Relaxed structures from a DFT study of the gas-phase silylation MoCl4 + SiHCl3 → Mo(SiCl3)Cl3 + HCl

They can include metastable forms and fragments. Learned potentials proposed many of the starting structures.

The reactants' complex (7 Cl, 1 H, 1 Mo and 1 Si atoms, triplet), relaxed in ωB97X-D3(BJ):
10
pbc="F F F"
Mo -0.91 0.185 1.533
Cl 1.215 -0.301 2.044
Cl -1.867 -0.766 3.326
Cl -1.888 -1.097 -0.027
Cl -1.644 2.271 1.857
Cl 0.225 1.402 -0.643
Si 1.029 -0.194 -1.695
H 1.067 -1.367 -0.826
Cl -0.117 -0.497 -3.323
Cl 2.889 0.362 -2.246
